Relaxed surfaces of Ti3C2Au2 (R-3m)

Miller indices refer to the conventional cell with roughly a = 3.1 Å, c = 34.2 Å. A slab's termination, or an adsorbate's site, needn't be the most stable one. Unless it was free, the lattice is the bulk crystal's, which may come from another functional.

A (0001) slab (2 Au, 2 C and 3 Ti atoms), relaxed in RPBE:
7
Lattice="3.1219 0 0 -1.561 2.7037 0 0 0 23.8374" pbc="T T F"
Au 0 0 7.402
Ti 0 1.802 9.565
C 1.561 0.901 10.614
Ti 0 0 11.919
C 0 1.802 13.224
Ti 1.561 0.901 14.273
Au 0 0 16.436

A (0001) slab with F added as an adsorbate (6 Au, 6 C, 1 F and 9 Ti atoms), relaxed in RPBE with the first 12 atoms held:
22
Lattice="0 5.4074 0 -4.6829 2.7037 0 0 0 23.8374" pbc="T T F"
Au 0 0 6.152
Au -1.561 2.704 6.152
Au -3.122 5.407 6.152
Ti -3.122 1.802 8.315
Ti 0 1.802 8.315
Ti -1.561 4.506 8.315
C -1.561 0.901 9.364
C -3.122 3.605 9.364
C 0 3.605 9.364
Ti 0 0 10.669
Ti -1.561 2.704 10.669
Ti -3.122 5.407 10.669
C -4.682 4.506 11.961
C -1.561 4.506 11.977
C -3.122 7.209 11.961
Ti -1.56 0.915 13.038
Ti -3.134 3.598 13.038
Ti -4.672 6.302 13.038
Au -4.667 2.712 15.158
Au -1.561 2.686 15.158
Au -3.137 5.416 15.156
F -1.567 4.51 16.813

A (0001) slab with F added as an adsorbate (6 Au, 6 C, 1 F and 9 Ti atoms), relaxed in RPBE with the first 12 atoms held:
22
Lattice="0 5.4074 0 -4.6829 2.7037 0 0 0 23.8374" pbc="T T F"
Au 0 0 6.152
Au -1.561 2.704 6.152
Au -3.122 5.407 6.152
Ti -3.122 1.802 8.315
Ti 0 1.802 8.315
Ti -1.561 4.506 8.315
C -1.561 0.901 9.364
C -3.122 3.605 9.364
C 0 3.605 9.364
Ti 0 0 10.669
Ti -1.561 2.704 10.669
Ti -3.122 5.407 10.669
C -3.123 1.803 11.964
C -4.681 4.507 11.964
C -1.561 4.504 11.964
Ti -1.561 0.901 13.017
Ti -3.122 3.605 13.049
Ti 0 3.605 13.049
Au -0.026 0.015 15.163
Au -1.561 2.673 15.163
Au -3.096 5.423 15.163
F -1.561 0.901 16.889

A (0001) slab with F added as an adsorbate (6 Au, 6 C, 1 F and 9 Ti atoms), relaxed in RPBE with the first 12 atoms held:
22
Lattice="0 5.4074 0 -4.6829 2.7037 0 0 0 23.8374" pbc="T T F"
Au 0 0 6.152
Au -1.561 2.704 6.152
Au -3.122 5.407 6.152
Ti -3.122 1.802 8.315
Ti 0 1.802 8.315
Ti -1.561 4.506 8.315
C -1.561 0.901 9.364
C -3.122 3.605 9.364
C 0 3.605 9.364
Ti 0 0 10.669
Ti -1.561 2.704 10.669
Ti -3.122 5.407 10.669
C -3.118 1.8 11.964
C 0 1.807 11.964
C -1.565 4.504 11.964
Ti -1.531 0.884 13.041
Ti -3.152 3.587 13.041
Ti 0 3.64 13.041
Au 0 0 15.175
Au -1.561 2.704 15.159
Au -3.122 5.407 15.159
F 0 0 17.244
